Relaxed structures from a DFT study of interstitial B at the 1/2⟨111⟩ screw dislocation in Mo (Im-3m)

They can include metastable forms and reference structures, such as a clean host or a free molecule. Learned potentials proposed many of the starting structures, and made any amorphous part.

The defect in the dipole's cell (BMo693), relaxed in PBEsol with the first 492 atoms held:
694
Lattice="26.8772 -24.396 1.3538 26.8772 24.396 -1.3538 0 0 8.1315" pbc="T T T"
Mo 27.551 21.079 -1.038
Mo 37.763 12.198 -0.619
Mo 14.741 12.197 -0.55
Mo 18.612 9.994 -0.378
Mo 33.944 9.976 -0.445
Mo 33.944 14.419 -0.445
Mo 18.619 5.584 -0.28
Mo 22.465 7.778 -0.258
Mo 30.125 7.75 -0.296
Mo 26.304 9.98 -0.275
Mo 22.466 12.197 -0.3
Mo 30.128 12.197 -0.337
Mo 26.304 14.414 -0.275
Mo 22.464 16.616 -0.258
Mo 30.125 16.645 -0.294
Mo 26.291 5.543 -0.197
Mo 26.291 18.851 -0.195
Mo 30.104 21.093 -0.162
Mo 18.591 1.157 -0.052
Mo 9.552 3.385 -0.087
Mo 22.445 3.35 -0.132
Mo 26.25 1.105 -0.048
Mo 26.25 23.29 -0.046
Mo 9.573 7.785 0.066
Mo 18.54 -3.298 0.217
Mo 14.756 -1.093 0.219
Mo 13.46 5.582 0.335
Mo 13.452 9.99 0.295
Mo 36.489 9.981 0.348
Mo 36.489 14.414 0.348
Mo 4.481 -1.073 0.375
Mo 50.574 -1.123 0.409
Mo 14.707 -5.544 0.492
Mo 8.275 1.167 0.533
Mo 17.328 7.789 0.514
Mo 32.672 7.75 0.537
Mo 17.321 12.197 0.467
Mo 32.672 12.197 0.495
Mo 32.671 16.646 0.538
Mo 4.43 3.369 0.609
Mo 21.183 9.991 0.593
Mo 28.854 9.975 0.601
Mo 25.027 12.197 0.622
Mo 21.183 14.403 0.593
Mo 28.854 14.42 0.602
Mo 10.887 -7.77 0.749
Mo 13.476 1.164 0.683
Mo 17.332 3.379 0.684
Mo 28.844 5.531 0.683
Mo 21.181 5.573 0.682
Mo 25.023 7.767 0.661
Mo 25.022 16.627 0.661
Mo 28.843 18.864 0.685
Mo 10.882 -3.336 0.824
Mo 24.998 3.333 0.777
Mo 8.274 5.585 0.841
Mo 24.997 21.062 0.779
Mo 24.946 -1.106 0.948
Mo 21.143 1.14 0.86
Mo 7.066 -5.528 0.996
Mo 17.288 -1.068 1.019
Mo 24.905 -18.852 1.096
Mo 24.905 -5.544 1.097
Mo 21.092 -3.304 1.065
Mo 12.16 3.405 1.129
Mo 12.16 7.783 1.13
Mo 39.037 9.986 1.128
Mo 32.578 -18.811 1.182
Mo 21.071 -16.646 1.194
Mo 28.732 -16.617 1.158
Mo 24.893 -14.415 1.175
Mo 21.069 -12.198 1.237
Mo 28.731 -12.198 1.2
Mo 24.893 -9.98 1.175
Mo 21.071 -7.75 1.196
Mo 28.732 -7.779 1.159
Mo 7.031 -1.067 1.238
Mo 17.253 -14.42 1.345
Mo 32.585 -14.402 1.279
Mo 17.252 -9.977 1.346
Mo 17.254 -5.528 1.26
Mo 16.033 9.992 1.327
Mo 35.216 12.198 1.302
Mo 35.217 16.638 1.335
Mo 36.455 -12.198 1.45
Mo 13.438 -3.337 1.432
Mo 3.176 1.141 1.397
Mo 16.046 5.584 1.418
Mo 31.4 9.973 1.448
Mo 31.4 14.422 1.449
Mo 13.434 -12.198 1.52
Mo 13.433 -7.771 1.506
Mo 19.9 7.787 1.502
Mo 23.747 9.985 1.53
Mo 19.897 12.197 1.456
Mo 27.58 12.197 1.513
Mo 23.747 14.409 1.53
Mo 31.394 18.871 1.538
Mo 10.846 1.166 1.581
Mo 6.988 3.379 1.576
Mo 19.891 3.368 1.649
Mo 23.737 5.558 1.61
Mo 27.576 7.757 1.552
Mo 27.576 16.637 1.553
Mo 23.736 18.836 1.611
Mo 16.045 1.166 1.726
Mo 27.551 3.316 1.671
Mo 27.551 21.079 1.672
Mo 27.5 -23.273 1.845
Mo 9.613 -5.544 1.763
Mo 27.5 -1.123 1.845
Mo 23.697 1.122 1.766
Mo 23.645 -21.079 1.938
Mo 23.645 -3.317 1.94
Mo 19.838 -1.074 1.882
Mo 10.861 5.582 1.923
Mo 41.585 9.981 1.909
Mo 27.46 -18.837 2
Mo 27.46 -5.559 2.001
Mo 5.78 -3.297 2.04
Mo 9.564 -1.092 2.039
Mo 23.621 -16.638 2.058
Mo 31.297 -16.608 2.109
Mo 27.449 -14.409 2.081
Mo 23.616 -12.198 2.098
Mo 27.449 -9.986 2.081
Mo 23.62 -7.758 2.059
Mo 19.802 -5.525 2.075
Mo 15.989 -3.308 2.129
Mo 37.763 12.198 2.091
Mo 19.796 -14.423 2.162
Mo 31.3 -12.198 2.155
Mo 19.796 -9.974 2.163
Mo 1.927 -1.089 2.201
Mo 14.747 7.785 2.193
Mo 14.741 12.197 2.161
Mo 35.164 -14.403 2.285
Mo 15.981 -12.198 2.309
Mo 15.98 -7.759 2.277
Mo 51.823 1.105 2.303
Mo 5.729 1.157 2.31
Mo 14.768 3.384 2.347
Mo 18.612 9.994 2.332
Mo 33.944 9.976 2.265
Mo 33.944 14.419 2.266
Mo 18.619 5.584 2.431
Mo 30.125 7.75 2.415
Mo 26.304 9.98 2.436
Mo 22.466 12.197 2.411
Mo 30.128 12.197 2.373
Mo 26.304 14.414 2.436
Mo 30.125 16.645 2.417
Mo 12.16 -9.986 2.483
Mo 12.16 -5.555 2.483
Mo 12.159 -1.109 2.486
Mo 26.291 5.543 2.514
Mo 22.465 7.778 2.452
Mo 22.464 16.616 2.452
Mo 26.291 18.851 2.515
Mo 30.104 21.093 2.549
Mo 9.552 3.385 2.624
Mo 22.445 3.35 2.579
Mo 26.25 1.105 2.663
Mo 18.591 1.157 2.659
Mo 26.25 23.29 2.665
Mo 26.199 -21.062 2.832
Mo 8.331 -3.307 2.838
Mo 26.198 -3.333 2.834
Mo 22.392 -1.089 2.766
Mo 9.573 7.785 2.777
Mo 22.353 -18.865 2.926
Mo 30.016 -18.822 2.929
Mo 26.174 -16.628 2.949
Mo 26.174 -7.768 2.95
Mo 22.352 -5.531 2.928
Mo 18.54 -3.298 2.928
Mo 14.756 -1.093 2.93
Mo 22.342 -14.42 3.009
Mo 30.013 -14.404 3.018
Mo 26.17 -12.198 2.989
Mo 22.342 -9.975 3.01
Mo 30.013 -9.992 3.018
Mo 13.46 5.582 3.046
Mo 13.452 9.99 3.005
Mo 18.525 -16.647 3.072
Mo 33.869 -16.606 3.099
Mo 18.525 -12.198 3.116
Mo 33.875 -12.198 3.144
Mo 18.525 -7.75 3.074
Mo 4.481 -1.073 3.086
Mo 50.574 -1.123 3.12
Mo 36.489 9.981 3.058
Mo 36.489 14.414 3.059
Mo 14.707 -5.544 3.203
Mo 8.275 1.167 3.243
Mo 17.328 7.789 3.224
Mo 32.672 7.75 3.247
Mo 17.321 12.197 3.178
Mo 32.672 12.197 3.205
Mo 32.671 16.646 3.249
Mo 37.745 -14.406 3.317
Mo 14.708 -9.982 3.263
Mo 4.43 3.369 3.32
Mo 21.183 9.991 3.303
Mo 28.854 9.975 3.312
Mo 25.027 12.197 3.332
Mo 21.183 14.403 3.303
Mo 28.854 14.42 3.313
Mo 13.476 1.164 3.394
Mo 17.332 3.379 3.394
Mo 28.844 5.531 3.393
Mo 21.181 5.573 3.393
Mo 25.023 7.767 3.371
Mo 25.022 16.627 3.372
Mo 28.844 18.864 3.396
Mo 10.887 -7.77 3.459
Mo 10.882 -3.336 3.535
Mo 24.998 3.333 3.488
Mo 24.997 21.062 3.489
Mo 21.143 1.14 3.571
Mo 8.274 5.585 3.552
Mo 28.753 -21.045 3.743
Mo 7.066 -5.528 3.707
Mo 17.288 -1.068 3.73
Mo 24.946 -1.106 3.658
Mo 24.905 -18.852 3.806
Mo 24.905 -5.544 3.808
Mo 21.092 -3.304 3.775
Mo 12.16 3.405 3.839
Mo 12.16 7.783 3.84
Mo 39.037 9.986 3.839
Mo 32.578 -18.811 3.893
Mo 21.071 -16.646 3.905
Mo 28.732 -16.617 3.869
Mo 24.893 -14.415 3.885
Mo 21.069 -12.198 3.948
Mo 28.731 -12.198 3.911
Mo 24.893 -9.98 3.886
Mo 21.071 -7.75 3.906
Mo 28.732 -7.779 3.869
Mo 7.031 -1.067 3.949
Mo 32.585 -14.402 3.989
Mo 17.254 -5.528 3.97
Mo 16.033 9.992 4.037
Mo 35.216 12.198 4.013
Mo 35.217 16.638 4.045
Mo 17.253 -14.42 4.055
Mo 17.253 -9.977 4.056
Mo 13.438 -3.337 4.143
Mo 3.176 1.141 4.108
Mo 16.046 5.584 4.129
Mo 13.434 -12.198 4.23
Mo 36.455 -12.198 4.161
Mo 13.433 -7.771 4.217
Mo 19.9 7.787 4.213
Mo 23.747 9.985 4.24
Mo 31.4 9.973 4.158
Mo 19.897 12.197 4.166
Mo 27.58 12.197 4.223
Mo 23.747 14.409 4.24
Mo 31.4 14.422 4.159
Mo 31.394 18.871 4.248
Mo 10.846 1.166 4.292
Mo 6.988 3.379 4.286
Mo 23.737 5.558 4.321
Mo 27.576 7.757 4.262
Mo 27.576 16.637 4.264
Mo 23.736 18.836 4.321
Mo 16.045 1.166 4.437
Mo 27.551 3.316 4.381
Mo 19.891 3.368 4.359
Mo 27.551 21.079 4.383
Mo 9.613 -5.544 4.473
Mo 23.697 1.122 4.476
Mo 27.5 -23.273 4.556
Mo 23.645 -21.079 4.649
Mo 19.838 -1.074 4.593
Mo 27.5 -1.123 4.556
Mo 10.861 5.582 4.634
Mo 41.585 9.981 4.619
Mo 27.46 -18.837 4.71
Mo 27.46 -5.559 4.711
Mo 23.645 -3.317 4.651
Mo 9.564 -1.092 4.749
Mo 23.621 -16.638 4.768
Mo 31.297 -16.608 4.82
Mo 27.449 -14.409 4.792
Mo 23.616 -12.198 4.809
Mo 27.449 -9.986 4.792
Mo 23.62 -7.758 4.77
Mo 19.802 -5.525 4.785
Mo 5.78 -3.298 4.751
Mo 15.989 -3.308 4.839
Mo 37.763 12.198 4.802
Mo 19.796 -14.423 4.873
Mo 31.3 -12.198 4.865
Mo 19.796 -9.974 4.874
Mo 1.927 -1.089 4.911
Mo 14.747 7.785 4.903
Mo 14.741 12.197 4.871
Mo 35.164 -14.403 4.996
Mo 15.981 -12.198 5.019
Mo 15.98 -7.759 4.987
Mo 51.823 1.105 5.013
Mo 5.729 1.157 5.021
Mo 18.612 9.994 5.043
Mo 33.944 9.976 4.976
Mo 33.944 14.419 4.976
Mo 14.768 3.384 5.058
Mo 18.619 5.584 5.141
Mo 30.125 7.75 5.125
Mo 26.304 9.98 5.146
Mo 22.466 12.197 5.121
Mo 30.128 12.197 5.084
Mo 26.304 14.414 5.146
Mo 30.125 16.645 5.127
Mo 12.16 -9.986 5.193
Mo 12.16 -5.555 5.193
Mo 12.159 -1.109 5.196
Mo 26.291 5.543 5.224
Mo 22.465 7.778 5.163
Mo 22.464 16.616 5.163
Mo 26.291 18.851 5.226
Mo 9.552 3.385 5.334
Mo 22.445 3.35 5.289
Mo 30.104 21.093 5.259
Mo 26.25 1.105 5.373
Mo 18.591 1.157 5.369
Mo 26.25 23.29 5.375
Mo 26.199 -21.062 5.543
Mo 8.331 -3.307 5.549
Mo 26.198 -3.333 5.544
Mo 22.392 -1.089 5.476
Mo 9.573 7.785 5.487
Mo 22.353 -18.865 5.636
Mo 30.016 -18.822 5.64
Mo 22.352 -5.531 5.639
Mo 18.54 -3.298 5.638
Mo 14.756 -1.093 5.64
Mo 26.174 -16.628 5.66
Mo 22.342 -14.42 5.719
Mo 30.013 -14.404 5.729
Mo 26.17 -12.198 5.7
Mo 22.342 -9.975 5.72
Mo 30.013 -9.992 5.729
Mo 26.174 -7.768 5.661
Mo 13.452 9.99 5.716
Mo 18.525 -16.647 5.783
Mo 33.869 -16.606 5.809
Mo 18.525 -12.198 5.827
Mo 18.525 -7.75 5.785
Mo 4.481 -1.073 5.796
Mo 50.574 -1.123 5.83
Mo 13.46 5.582 5.756
Mo 36.489 9.981 5.769
Mo 36.489 14.414 5.769
Mo 33.875 -12.198 5.854
Mo 14.707 -5.544 5.913
Mo 17.328 7.789 5.935
Mo 17.321 12.197 5.888
Mo 32.672 12.197 5.916
Mo 37.745 -14.406 6.027
Mo 14.708 -9.982 5.973
Mo 8.275 1.167 5.954
Mo 4.43 3.369 6.03
Mo 32.672 7.75 5.958
Mo 21.183 9.991 6.014
Mo 28.854 9.975 6.022
Mo 25.027 12.197 6.043
Mo 21.183 14.403 6.014
Mo 28.854 14.42 6.024
Mo 32.671 16.646 5.96
Mo 13.476 1.164 6.105
Mo 17.332 3.379 6.105
Mo 28.844 5.531 6.104
Mo 21.181 5.573 6.103
Mo 25.023 7.767 6.082
Mo 25.022 16.627 6.083
Mo 28.844 18.864 6.107
Mo 10.887 -7.77 6.17
Mo 10.882 -3.336 6.245
Mo 24.998 3.333 6.198
Mo 24.997 21.062 6.2
Mo 21.143 1.14 6.281
Mo 8.274 5.585 6.262
Mo 7.066 -5.528 6.417
Mo 17.288 -1.068 6.44
Mo 24.946 -1.106 6.369
Mo 28.753 -21.045 6.454
Mo 24.905 -18.852 6.517
Mo 24.905 -5.544 6.518
Mo 21.092 -3.304 6.486
Mo 39.037 9.986 6.549
Mo 32.578 -18.811 6.603
Mo 21.071 -16.646 6.615
Mo 28.732 -16.617 6.579
Mo 24.893 -14.415 6.596
Mo 28.731 -12.198 6.621
Mo 24.893 -9.98 6.596
Mo 21.071 -7.75 6.617
Mo 28.732 -7.779 6.58
Mo 12.16 3.405 6.55
Mo 12.16 7.783 6.551
Mo 32.585 -14.402 6.7
Mo 21.069 -12.198 6.658
Mo 17.254 -5.528 6.681
Mo 7.031 -1.067 6.659
Mo 16.033 9.992 6.748
Mo 35.216 12.198 6.724
Mo 17.253 -14.42 6.766
Mo 17.253 -9.977 6.767
Mo 3.176 1.141 6.819
Mo 16.046 5.584 6.839
Mo 35.217 16.638 6.756
Mo 13.434 -12.198 6.941
Mo 36.455 -12.198 6.871
Mo 13.433 -7.771 6.927
Mo 13.438 -3.337 6.854
Mo 19.9 7.787 6.924
Mo 31.4 9.973 6.869
Mo 19.897 12.197 6.877
Mo 27.58 12.197 6.934
Mo 31.4 14.422 6.87
Mo 10.846 1.166 7.003
Mo 6.988 3.379 6.997
Mo 23.737 5.558 7.032
Mo 27.576 7.757 6.973
Mo 23.747 9.985 6.951
Mo 23.747 14.409 6.951
Mo 27.576 16.637 6.974
Mo 23.736 18.836 7.032
Mo 31.394 18.871 6.959
Mo 16.045 1.166 7.148
Mo 27.551 3.316 7.092
Mo 19.891 3.368 7.07
Mo 9.613 -5.544 7.184
Mo 23.697 1.122 7.187
Mo 27.5 -23.273 7.266
Mo 19.838 -1.074 7.304
Mo 27.5 -1.123 7.266
Mo 10.861 5.582 7.345
Mo 41.585 9.981 7.329
Mo 23.645 -21.079 7.359
Mo 27.46 -18.837 7.421
Mo 27.46 -5.559 7.421
Mo 23.645 -3.317 7.361
Mo 23.621 -16.638 7.479
Mo 31.297 -16.608 7.53
Mo 27.449 -14.409 7.502
Mo 23.616 -12.198 7.519
Mo 27.449 -9.986 7.502
Mo 23.62 -7.758 7.48
Mo 19.802 -5.525 7.496
Mo 5.78 -3.297 7.462
Mo 15.989 -3.308 7.55
Mo 9.564 -1.092 7.46
Mo 19.796 -14.423 7.583
Mo 31.3 -12.198 7.575
Mo 19.796 -9.974 7.584
Mo 1.927 -1.089 7.622
Mo 14.747 7.785 7.614
Mo 35.164 -14.403 7.705
Mo 15.981 -12.198 7.729
Mo 15.98 -7.759 7.698
Mo 51.823 1.105 7.724
Mo 5.729 1.157 7.732
Mo 14.768 3.384 7.769
Mo 12.16 -9.986 7.904
Mo 12.16 -5.555 7.904
Mo 12.159 -1.109 7.907
Mo 22.392 -1.089 8.187
Mo 26.199 -21.062 8.253
Mo 22.353 -18.865 8.346
Mo 22.352 -5.531 8.349
Mo 8.33 -3.307 8.26
Mo 26.198 -3.333 8.254
Mo 30.016 -18.822 8.35
Mo 26.174 -16.628 8.37
Mo 22.342 -14.42 8.429
Mo 30.013 -14.404 8.439
Mo 26.17 -12.198 8.41
Mo 22.342 -9.975 8.43
Mo 30.013 -9.992 8.439
Mo 26.174 -7.768 8.371
Mo 18.525 -16.647 8.493
Mo 33.869 -16.606 8.519
Mo 18.525 -12.198 8.537
Mo 18.525 -7.75 8.495
Mo 33.875 -12.198 8.564
Mo 37.745 -14.406 8.737
Mo 14.708 -9.982 8.684
Mo 28.753 -21.045 9.164
Mo 18.614 14.399 -0.374
Mo 30.101 3.308 -0.173
Mo 44.133 5.535 -0.084
Mo 37.695 -1.153 0.076
Mo 40.31 3.313 0.08
Mo 40.309 7.766 0.154
Mo 46.773 -3.371 0.314
Mo 36.492 5.545 0.399
Mo 43.021 -1.139 0.479
Mo 46.729 1.081 0.549
Mo 37.743 -9.993 0.602
Mo 37.728 -5.605 0.555
Mo 36.442 1.1 0.625
Mo 32.65 3.306 0.663
Mo 46.682 5.529 0.726
Mo 21.182 18.82 0.692
Mo 41.628 -7.787 0.842
Mo 28.801 1.09 0.837
Mo 42.873 3.319 0.799
Mo 32.599 -1.153 0.909
Mo 42.855 7.758 0.925
Mo 28.75 -3.351 1.024
Mo 45.5 -5.588 1.092
Mo 41.675 -3.393 1.056
Mo 39.045 1.116 1.125
Mo 39.037 5.546 1.126
Mo 32.572 -5.589 1.156
Mo 36.428 -3.39 1.197
Mo 49.323 -3.352 1.229
Mo 32.583 -9.995 1.273
Mo 45.492 -1.154 1.344
Mo 35.218 7.759 1.331
Mo 16.035 14.402 1.331
Mo 36.444 -7.79 1.406
Mo 49.274 1.09 1.418
Mo 35.203 3.314 1.451
Mo 31.392 5.529 1.529
Mo 19.902 16.606 1.509
Mo 41.645 1.117 1.644
Mo 45.422 3.307 1.593
Mo 40.329 -9.991 1.651
Mo 40.347 -5.596 1.708
Mo 31.35 1.08 1.704
Mo 35.132 -1.154 1.804
Mo 44.208 -7.792 1.879
Mo 31.303 -3.371 1.938
Mo 41.581 5.538 1.857
Mo 31.294 -7.789 2.101
Mo 44.226 -3.388 2.089
Mo 37.765 7.766 2.104
Mo 35.138 -5.59 2.165
Mo 48.025 -1.141 2.232
Mo 37.756 3.334 2.166
Mo 35.161 -9.994 2.279
Mo 40.393 -1.124 2.268
Mo 33.942 5.533 2.34
Mo 18.613 14.4 2.337
Mo 44.182 1.084 2.422
Mo 47.973 3.307 2.429
Mo 39.037 -12.199 2.482
Mo 39.036 -7.79 2.481
Mo 39.035 -3.41 2.477
Mo 33.892 1.084 2.543
Mo 30.1 3.308 2.536
Mo 44.132 5.533 2.626
Mo 30.049 -1.14 2.733
Mo 37.679 -1.124 2.699
Mo 42.935 -5.591 2.797
Mo 40.318 3.334 2.801
Mo 30.014 -5.575 2.918
Mo 33.848 -3.388 2.874
Mo 40.309 7.766 2.863
Mo 46.771 -3.372 3.026
Mo 33.865 -7.791 3.083
Mo 36.493 5.539 3.109
Mo 42.942 -1.154 3.16
Mo 37.744 -9.991 3.312
Mo 37.726 -5.596 3.252
Mo 36.43 1.117 3.321
Mo 46.724 1.079 3.26
Mo 32.652 3.308 3.372
Mo 46.682 5.529 3.436
Mo 21.182 18.82 3.402
Mo 28.801 1.09 3.547
Mo 42.871 3.314 3.514
Mo 41.629 -7.79 3.556
Mo 32.582 -1.153 3.62
Mo 42.856 7.758 3.636
Mo 28.75 -3.351 3.735
Mo 45.501 -5.59 3.807
Mo 41.645 -3.39 3.762
Mo 39.028 1.117 3.842
Mo 39.036 5.546 3.842
Mo 32.573 -5.587 3.871
Mo 36.398 -3.392 3.904
Mo 49.323 -3.352 3.94
Mo 32.583 -9.996 3.984
Mo 35.219 7.758 4.042
Mo 16.035 14.402 4.043
Mo 36.445 -7.786 4.12
Mo 45.475 -1.154 4.055
Mo 49.273 1.09 4.128
Mo 35.201 3.32 4.167
Mo 31.392 5.529 4.239
Mo 19.903 16.606 4.221
Mo 41.633 1.101 4.34
Mo 45.423 3.306 4.302
Mo 40.33 -9.993 4.361
Mo 40.344 -5.604 4.405
Mo 31.345 1.082 4.415
Mo 35.054 -1.139 4.486
Mo 44.21 -7.793 4.589
Mo 31.3 -3.37 4.65
Mo 41.581 5.545 4.568
Mo 31.294 -7.789 4.811
Mo 44.209 -3.379 4.792
Mo 37.765 7.766 4.813
Mo 35.146 -5.589 4.878
Mo 40.383 -1.148 4.89
Mo 48.027 -1.14 4.939
Mo 37.764 3.314 4.886
Mo 35.161 -9.996 4.988
Mo 18.613 14.4 5.048
Mo 38.984 -3.454 5.129
Mo 44.175 1.077 5.126
Mo 47.973 3.307 5.139
Mo 33.941 5.535 5.05
Mo 39.037 -12.199 5.192
Mo 39.035 -7.788 5.191
Mo 30.099 3.309 5.247
Mo 37.468 -1.045 5.264
Mo 33.883 1.088 5.258
Mo 44.131 5.531 5.336
Mo 30.047 -1.14 5.446
Mo 42.927 -5.583 5.508
Mo 40.302 3.311 5.517
Mo 30.014 -5.576 5.63
Mo 33.857 -3.379 5.595
Mo 40.309 7.767 5.574
Mo 46.77 -3.37 5.735
Mo 33.865 -7.792 5.795
Mo 36.493 5.539 5.82
Mo 42.93 -1.158 5.874
Mo 37.744 -9.992 6.024
Mo 37.733 -5.591 5.98
Mo 36.404 1.13 6.049
Mo 46.723 1.079 5.969
Mo 32.648 3.31 6.085
Mo 46.683 5.528 6.147
Mo 21.182 18.819 6.112
Mo 42.874 3.322 6.216
Mo 41.629 -7.791 6.265
Mo 32.585 -1.154 6.339
Mo 28.802 1.09 6.259
Mo 42.855 7.758 6.347
Mo 28.751 -3.351 6.446
Mo 45.499 -5.588 6.513
Mo 41.634 -3.377 6.467
B 39.041 -1.667 6.547
Mo 39.037 0.971 6.549
Mo 39.037 5.546 6.549
Mo 32.574 -5.587 6.581
Mo 36.437 -3.377 6.625
Mo 49.323 -3.352 6.649
Mo 32.584 -9.995 6.693
Mo 36.444 -7.79 6.828
Mo 45.488 -1.154 6.757
Mo 49.273 1.09 6.838
Mo 35.219 7.758 6.752
Mo 16.035 14.4 6.753
Mo 35.2 3.322 6.882
Mo 19.902 16.605 6.931
Mo 41.67 1.13 7.047
Mo 45.426 3.309 7.011
Mo 31.392 5.529 6.95
Mo 40.33 -9.992 7.071
Mo 40.34 -5.593 7.112
Mo 31.351 1.08 7.127
Mo 35.145 -1.158 7.222
Mo 44.208 -7.793 7.299
Mo 41.581 5.539 7.278
Mo 31.303 -3.369 7.361
Mo 31.293 -7.789 7.521
Mo 44.216 -3.38 7.499
Mo 37.765 7.767 7.524
Mo 35.146 -5.583 7.584
Mo 48.027 -1.141 7.65
Mo 37.771 3.311 7.582
Mo 35.161 -9.993 7.699
Mo 40.607 -1.045 7.836
Mo 44.191 1.089 7.838
Mo 47.974 3.308 7.849
Mo 33.943 5.531 7.761
Mo 39.037 -12.199 7.903
Mo 39.038 -7.788 7.902
Mo 39.087 -3.458 7.956
Mo 33.899 1.077 7.97
Mo 42.927 -5.589 8.214
Mo 30.047 -1.139 8.157
Mo 30.014 -5.575 8.34
Mo 33.864 -3.378 8.303
Mo 33.863 -7.792 8.504
